Relaxed crystal structures

MgAg3 (P63/mmc), relaxed in r2SCAN:
{"group": "P6_3/mmc", "cell": {"a": 5.832, "c": 4.742}, "sites": [["Mg", "2c", "1/3", "2/3", 0.25], ["Ag", "6h", 0.8335, 0.667, 0.25]]}

LiAu3 (P63/mmc), relaxed in r2SCAN:
{"group": "P6_3/mmc", "cell": {"a": 5.61, "c": 4.806}, "sites": [["Li", "2c", "1/3", "2/3", 0.25], ["Au", "6h", 0.8315, 0.663, 0.25]]}

LiAg3 (P63/mmc), relaxed in r2SCAN:
{"group": "P6_3/mmc", "cell": {"a": 5.709, "c": 4.706}, "sites": [["Li", "2c", "1/3", "2/3", 0.25], ["Ag", "6h", 0.832, 0.664, 0.25]]}

Au3Cd (P63/mmc), relaxed in r2SCAN:
{"group": "P6_3/mmc", "cell": {"a": 5.863, "c": 4.84}, "sites": [["Cd", "2c", "1/3", "2/3", 0.25], ["Au", "6h", 0.8334, 0.6668, 0.25]]}
